Relaxed crystal structures

AlTaN2 (P63/mmc), relaxed in r2SCAN:
{"group": "P6_3/mmc", "cell": {"a": 2.908, "c": 10.272}, "sites": [["Al", "2a", 0, 0, 0], ["Ta", "2c", "1/3", "2/3", 0.25], ["N", "4f", "1/3", "2/3", 0.6098]]}

CrTaN2 (P63/mmc), relaxed in r2SCAN:
{"group": "P6_3/mmc", "cell": {"a": 2.969, "c": 10.272}, "sites": [["Cr", "2a", 0, 0, 0], ["Ta", "2c", "1/3", "2/3", 0.25], ["N", "4f", "1/3", "2/3", 0.6161]]}

GaTaN2 (P63/mmc), relaxed in r2SCAN:
{"group": "P6_3/mmc", "cell": {"a": 2.958, "c": 10.554}, "sites": [["Ga", "2a", 0, 0, 0], ["Ta", "2c", "1/3", "2/3", 0.25], ["N", "4f", "1/3", "2/3", 0.6151]]}

AlTaN2 (P63mc), relaxed in r2SCAN:
{"group": "P6_3mc", "cell": {"a": 3.022, "c": 10.709}, "sites": [["Ta", "2a", 0, 0, 0], ["N", "2b", "1/3", "2/3", 0.1135], ["Al", "2b", "1/3", "2/3", 0.28], ["N", "2b", "1/3", "2/3", 0.8538]]}

AlTaN2 (P63/mmc), relaxed in r2SCAN:
{"group": "P6_3/mmc", "cell": {"a": 2.908, "c": 20.675}, "sites": [["N", "2a", 0, 0, 0], ["Al", "4f", "1/3", "2/3", 0.5563], ["N", "4f", "1/3", "2/3", 0.1106], ["Ta", "4e", 0, 0, 0.1804], ["N", "2c", "1/3", "2/3", 0.25]]}
